Relaxed point defects in ZnGeP2 (I-42d)

Each is one defect in a periodic cell, named by the atoms that it adds and removes. Nearby atoms may have rearranged, and its site needn't be the most stable one. Unless it was free, the lattice is the bulk crystal's, which may come from another functional.

Si in place of one P atom (Ge12P23SiZn12, charge +1), loosely relaxed in HSE06:
48
Lattice="2.7235 -8.1706 -5.3644 2.7235 8.1706 -5.3644 8.1706 -2.7235 5.3644" pbc="T T T"
Zn 5.458 -2.701 -8.082
Zn 5.341 2.772 -7.975
Ge 8.165 0.016 -7.905
P 4.111 -4.084 -6.74
P 6.809 -1.373 -6.664
P 4.107 1.266 -6.717
Ge 5.45 -5.401 -5.364
Zn 2.75 -2.696 -5.397
Ge 10.92 -0.015 -5.352
Zn 2.733 2.731 -5.381
Zn 8.179 2.715 -5.351
Ge 5.433 5.448 -5.357
Zn 8.198 -2.747 -5.342
Ge 5.459 -0.029 -5.33
Si 4.143 -6.93 -4.106
P 12.194 -4.107 -4.053
P 6.795 -4.074 -4.015
P 4.109 -1.366 -4.002
P 9.584 -1.363 -4.024
P 6.779 1.359 -4.025
P 4.124 4.079 -4.041
Zn 8.169 -5.45 -2.681
Ge 5.462 -2.72 -2.691
Ge 10.882 -2.749 -2.7
Zn 2.727 0.033 -2.684
Zn 8.17 -0.012 -2.692
Ge 5.449 2.724 -2.693
P 9.511 -9.475 -1.406
P 4.108 -4.069 -1.362
P 9.536 1.39 -1.365
P 6.813 4.053 -1.363
P 6.857 -6.841 -1.292
P 9.521 -4.047 -1.348
P 1.375 -1.376 -1.342
P 6.8 -1.389 -1.335
P 4.085 1.421 -1.347
Ge 8.174 -2.71 -0.007
Zn 5.439 0.022 -0.002
Ge 8.153 2.706 -0.019
Zn 10.783 5.434 -0.04
P 9.533 -6.791 1.3
P 6.848 -4.075 1.324
P 4.006 -1.304 1.323
P 9.507 -1.348 1.322
P 6.837 1.361 1.333
Ge 8.173 -5.436 2.691
Zn 5.427 -2.715 2.662
Ge 8.19 0.027 2.669

Si in place of one P atom (Ge12P23SiZn12, atomic moments summing to 0.5 μB), loosely relaxed in HSE06:
48
Lattice="2.7235 -8.1706 -5.3644 2.7235 8.1706 -5.3644 8.1706 -2.7235 5.3644" pbc="T T T"
Zn 5.461 -2.705 -8.079
Ge 8.176 0.008 -7.991
Zn 5.373 2.752 -8.016
P 4.113 -4.089 -6.736
P 6.827 -1.362 -6.687
P 4.094 1.298 -6.698
Ge 5.451 -5.426 -5.376
Zn 2.753 -2.709 -5.38
Zn 8.195 -2.738 -5.352
Ge 5.463 -0.028 -5.365
Zn 2.73 2.724 -5.366
Si 4.109 -6.854 -4.058
P 6.789 -4.077 -4.029
P 12.193 -4.099 -4.046
P 4.135 -1.364 -4.006
P 9.593 -1.37 -4.021
P 6.78 1.357 -4.041
P 4.138 4.079 -4.033
Zn 8.163 -5.45 -2.683
Ge 5.467 -2.733 -2.686
Ge 10.897 -2.742 -2.681
Zn 2.735 0.022 -2.684
Zn 8.175 -0.009 -2.701
Ge 5.463 2.716 -2.694
P 9.517 -9.484 -1.384
P 4.097 -4.069 -1.357
P 9.534 1.388 -1.354
P 6.822 4.048 -1.354
P 6.845 -6.861 -1.314
P 9.527 -4.056 -1.342
P 1.374 -1.376 -1.335
P 6.807 -1.387 -1.341
P 4.096 1.419 -1.349
Ge 8.195 -8.178 0.008
Zn 5.468 -5.457 -0.004
Ge 2.726 -2.724 -0.006
Ge 8.17 -2.718 -0.014
Zn 5.438 0.008 0.001
Ge 8.158 2.702 -0.013
Zn 10.82 5.439 -0.024
P 9.509 -6.781 1.322
P 6.859 -4.086 1.333
P 4.036 -1.351 1.335
P 9.495 -1.357 1.33
P 6.84 1.355 1.342
Ge 8.178 -5.44 2.694
Zn 5.443 -2.725 2.658
Ge 8.189 0.015 2.678

Si in place of one P atom (Ge12P23SiZn12, charge -1), relaxed in HSE06:
48
Lattice="2.7235 -8.1706 -5.3644 2.7235 8.1706 -5.3644 8.1706 -2.7235 5.3644" pbc="T T T"
Zn 5.455 -2.709 -8.065
P 4.097 -4.102 -6.727
P 6.825 -1.336 -6.701
P 4.08 1.321 -6.693
Ge 5.43 -5.452 -5.362
Zn 2.733 -2.727 -5.363
Zn 8.175 -2.727 -5.36
Ge 5.46 -0.006 -5.375
Si 4.055 -6.803 -4.027
P 6.785 -4.08 -4.032
P 12.209 -4.091 -4.046
P 4.124 -1.351 -4.022
P 9.583 -1.363 -4.031
P 6.789 1.361 -4.033
P 4.127 4.092 -4.042
Ge 5.432 -8.15 -2.699
Zn 2.724 -5.433 -2.675
Zn 8.155 -5.448 -2.672
Ge 5.451 -2.734 -2.697
Ge 10.905 -2.724 -2.691
Zn 2.73 0.013 -2.669
Zn 8.177 -0.01 -2.691
Ge 5.456 2.724 -2.707
P 9.528 -9.5 -1.358
P 1.351 -1.405 -1.353
P 4.1 1.428 -1.354
P 6.82 -6.873 -1.329
P 4.079 -4.036 -1.339
P 9.538 -4.044 -1.343
P 6.804 -1.402 -1.343
P 9.53 1.401 -1.346
P 6.812 4.041 -1.349
Ge 8.194 -8.168 0.001
Zn 5.457 -5.449 -0.022
Ge 2.735 -2.701 -0.002
Ge 8.175 -2.717 -0.004
Zn 5.428 -0.002 -0.001
Zn 10.887 -0.005 0.002
Ge 8.156 2.714 0
P 6.841 -4.078 1.329
P 6.829 1.359 1.34
P 9.499 -6.802 1.357
P 4.052 -1.364 1.358
P 9.489 -1.355 1.35
Ge 8.167 -5.445 2.661
Zn 5.445 -2.723 2.67
Ge 8.165 0.012 2.686
Zn 8.168 -2.733 5.352
